Trigonal Rb2CuNiCl6 from first principles

This crystal was modelled from Rb2CuMnCl6 (P-3m1; itself a constructed crystal) by replacing Mn by Ni.

Method
We optimised the atoms and lattice with plane-wave r2SCAN in VASP, keeping the symmetry. We then ran PBEsol+SOC (VASP) on the result. For comparison we relaxed it with PBEsol (GPAW).

Computing times, on virtual CPUs of a shared Intel Xeon server
Method | k-points | One run
r2SCAN (VASP) | 5×5×5 | not given
r2SCAN (GPAW) | 5×5×5 | 7.5 min on 8 CPUs
PBEsol (GPAW) | 5×5×5 | 2.1 min on 8 CPUs
PBEsol+SOC (VASP) | 5×5×5 | not given
revTPSS (VASP) | 5×5×5 | not given
mBEEF (VASP) | 5×5×5 | not given
HSE06 (VASP) | 3×3×3 | not given
One run is the wall time to compute the 10-atom cell from scratch, at fixed geometry with those k-points, plus any analysis of its bands, orbitals and charges, which differs between methods.

A machine-learned potential finds that this structure, once disturbed, distorts and gains at least 12 meV per atom. r2SCAN tends to overstate a metal's moments. r2SCAN often misses the gap of magnetic compounds like this one. The density of states is a broadened average over interpolated bands, and can be 20% or more from the value at the Fermi level itself. The spins were started parallel, and another order may lie lower.

Properties
Property | r2SCAN | PBEsol | PBEsol+SOC
Formation energy (eV/atom) | −1.441 | n/a | n/a
Spin moment per atom (μB) | 0.30 | 0.10 | 0.30
Volume per atom (Å³) | 24.77 | n/a | n/a
Density of states at E_F (states/eV per atom) | 0.47 | 0.42 | 0.55

It has no band gap in r2SCAN, and the states at the Fermi level are mainly Cu d and Cl p. In GPAW, r2SCAN converged to another spin state. LDA in the program VASP disagrees on the density of states at E_F, giving 0.77 states/eV per atom. PBEsol+DMFT in the program w2dynamics has no result, as it moved more charge than its fixed density allows.

Stability
At 0 K, the machine-learned potential MACE-MPA-0 finds it unstable, with imaginary vibration at the zone centre (down to 36i cm⁻¹).

Structure
The crystal is trigonal, P-3m1 (No. 164), with a = 6.960 Å, c = 5.903 Å. Its sites are Cl 6i (0.3172, 0.1586, 0.253); Ni 1b (0, 0, 1/2); Cu 1a (0, 0, 0); Rb 2d (1/3, 2/3, 0.247).